Relaxed surfaces of Ba12Zn12PbZrS28 (I4/m)

Miller indices refer to the conventional cell with roughly a = 16.2 Å, c = 9.8 Å. A slab's termination, or an adsorbate's site, needn't be the most stable one. Unless it was free, the lattice is the bulk crystal's, which may come from another functional.

A (211) slab (24 Ba, 2 Pb, 56 S, 24 Zn and 2 Zr atoms), relaxed in r2SCAN with the first 43 atoms held:
108
Lattice="12.6189 0 0 -5.8686 17.9521 0 0 0 27.2785" pbc="T T F"
S 0.449 4.271 11.518
Zn 2.009 10.088 11.54
Zn 3.918 13.286 11.534
Ba 1.119 0.941 11.73
Zn -0.548 17.7 11.724
S 8.742 8.71 11.772
S -2.54 16.458 11.871
S 4.51 1.953 12.064
S 2.568 7.919 12.095
S -0.238 10.512 12.055
S 9.706 5.191 12.294
S 0.441 14.205 12.327
Zn -1.844 14.282 12.397
Ba 7.191 14.321 12.481
Ba 3.335 4.906 12.681
S 10.661 1.794 12.848
Ba 5.623 9.53 12.935
S 3.09 11.605 12.97
S 1.458 17.774 12.967
S 6.25 6.193 13.093
S 4.175 15.085 13.061
Zn 0.836 12.176 13.308
Zn 1.942 15.524 13.439
Ba 7.56 3.049 13.477
Pb 8.706 6.971 13.802
Ba -2.766 10.894 14.128
Zn -3.017 16.37 14.165
Zn 3.958 1.766 14.296
S -1.456 7.75 14.511
S -5.25 16.81 14.543
S 1.704 2.337 14.634
S -2.533 14.121 14.637
Ba -0.829 4.413 14.669
S 6.752 12.148 14.756
Ba 1.459 9.037 14.923
Ba 4.353 17.574 15.123
Zn 0.77 17.613 15.207
S 7.707 8.752 15.31
S -1.515 17.69 15.278
S 5.033 3.431 15.549
S 2.226 6.023 15.509
S 0.284 11.989 15.54
S 1.466 15.437 15.733
Pb -5.633 17.812 7.861
S 2.55 0.982 8.524
S 1.577 7.214 8.496
Zn 0.617 9.176 8.508
Ba 1.154 4.175 8.612
S -1.483 9.831 8.713
S -0.357 13.412 8.751
S 10.632 5.286 8.991
Zn 1.784 12.789 8.959
Ba -2.588 15.803 9.011
S 11.561 1.729 9.188
Ba 5.318 2.198 9.176
S 2.339 10.655 9.204
S 5.51 8.504 9.433
Ba 8.192 10.461 9.509
Zn 4.567 10.49 9.601
S 0.268 17.138 9.6
S 4.259 5.001 9.672
S 3.095 14.452 9.662
Zn 3.5 7.209 9.811
S 6.923 16.271 9.974
Zn -1.136 11.647 10.142
Zn 0.836 14.986 10.122
Ba 7.427 5.987 10.189
S 8.149 2.776 10.281
Zr 10.573 3.492 10.63
S 5.761 12.067 10.653
Ba 3.647 17.628 10.651
Ba -0.795 7.331 11.122
S -3.018 12.772 11.077
S 8.682 5.266 15.847
Ba 3.618 12.787 15.861
Zn -0.538 14.126 15.913
S 4.342 9.699 16.002
Zn 0.954 0.603 16.091
Zn 2.801 3.875 16.107
S 7.854 1.246 16.406
Ba 5.573 6.666 16.522
Zr 6.791 10.572 16.848
S 11.669 1.739 17.013
Ba -4.469 14.203 17.061
S -3.386 11.157 17.279
Zn 5.969 2.286 17.438
Ba 10.011 7.926 17.381
Zn -1.782 16.881 17.505
Zn 1.297 6.673 17.762
S 0.471 8.844 17.887
S 5.198 14.494 17.854
Zn 0.246 3.352 18.011
S -1.294 14.7 18.045
S -4.068 17.411 17.954
Ba 9.236 3.446 18.076
S -0.702 5.346 18.109
S 2.479 3.243 18.42
S 5.727 12.515 18.374
Ba -0.572 11.613 18.462
Zn 3.13 1.126 18.647
S 6.599 9.005 18.691
S 5.271 0.497 18.827
Ba 1.671 15.456 18.778
S 6.294 4.126 18.865
Ba 3.542 9.832 18.995
S 2.144 12.624 18.96
Zn 4.183 4.755 19.088
S 3.225 6.721 19.067

A (100) slab (24 Ba, 2 Pb, 56 S, 24 Zn and 2 Zr atoms), relaxed in r2SCAN with the first 40 atoms held:
108
Lattice="9.9368 0 0 0 16.4043 0 0 0 31.5874" pbc="T T F"
Zn 3.48 6.743 13.146
Zn 6.457 6.743 13.146
Zn 1.489 9.656 13.152
Zn 8.448 9.656 13.152
S 4.968 1.852 13.542
S 4.968 14.555 13.544
S 0 1.917 13.555
Zn 0 6.272 13.607
Zn 4.968 10.116 13.623
S 0 14.542 13.61
S 2.068 5.45 14.433
S 7.869 5.45 14.433
S 2.901 10.943 14.445
S 7.036 10.943 14.445
S 4.968 7.936 14.508
S 0 8.452 14.513
Ba 2.494 0.02 14.946
Ba 7.443 0.02 14.946
Ba 4.968 4.41 15.424
Ba 0 11.934 15.485
Ba 4.968 12.673 16.102
Ba 0 3.793 16.163
Ba 2.475 8.182 16.641
Ba 7.462 8.182 16.641
S 0 0.266 17.079
S 2.068 13.663 17.143
S 7.869 13.663 17.143
S 4.968 16.155 17.075
S 2.901 2.752 17.154
S 7.036 2.752 17.154
Zn 4.968 1.93 17.981
S 4.968 6.285 18.032
S 0 6.351 18.046
S 0 10.051 18.043
S 4.968 10.065 17.978
Zn 0 14.49 17.965
Zn 1.489 1.459 18.441
Zn 8.448 1.459 18.441
Zn 3.48 14.951 18.436
Zn 6.457 14.951 18.436
Ba 0 4.785 8.214
Ba 4.968 11.762 8.315
Ba 2.503 0.06 8.82
Ba 7.434 0.06 8.82
S 0 8.01 8.813
S 4.968 8.482 8.804
S 2.867 5.313 9.041
S 7.07 5.313 9.041
S 2.1 11.179 9.082
S 7.837 11.179 9.082
S 0 1.964 9.452
Zn 4.968 6.197 9.538
Zn 0 10.281 9.589
S 4.968 14.564 9.64
S 4.968 1.711 9.823
S 0 14.695 9.829
Zn 1.542 6.881 10.129
Zn 8.394 6.881 10.129
Zn 3.422 9.583 10.137
Zn 6.515 9.583 10.137
S 0 5.453 11.4
S 4.968 10.987 11.431
Ba 2.497 3.415 11.641
Ba 7.44 3.415 11.641
S 2.495 8.213 11.712
S 7.441 8.213 11.712
Ba 2.492 13.032 11.738
Ba 7.445 13.032 11.738
S 2.539 0.028 11.776
S 7.398 0.028 11.776
Zr 4.968 0.074 11.809
Pb 0 16.37 11.797
S 4.968 5.387 11.959
S 0 11.021 11.983
S 0 2.815 19.629
S 4.968 13.585 19.604
Zr 0 8.128 19.778
S 2.43 8.174 19.812
Pb 4.968 8.236 19.79
S 7.507 8.174 19.812
Ba 2.476 11.575 19.849
Ba 7.46 11.575 19.849
Ba 2.472 4.787 19.946
Ba 7.465 4.787 19.946
S 2.473 16.394 19.875
S 7.464 16.394 19.875
S 4.968 2.749 20.188
S 0 13.619 20.156
Zn 3.426 1.321 21.459
Zn 6.511 1.321 21.459
Zn 1.546 15.024 21.45
Zn 8.391 15.024 21.45
S 0 6.491 21.764
S 4.968 9.911 21.759
S 0 10.042 21.947
Zn 0 2.005 22.05
Zn 4.968 14.325 21.999
S 4.968 6.238 22.136
S 2.101 2.889 22.546
S 7.836 2.889 22.546
S 2.869 13.427 22.505
S 7.068 13.427 22.505
S 4.968 0.192 22.775
Ba 2.466 8.142 22.767
Ba 7.471 8.142 22.767
S 0 16.124 22.783
Ba 0 12.845 23.272
Ba 4.968 3.418 23.374
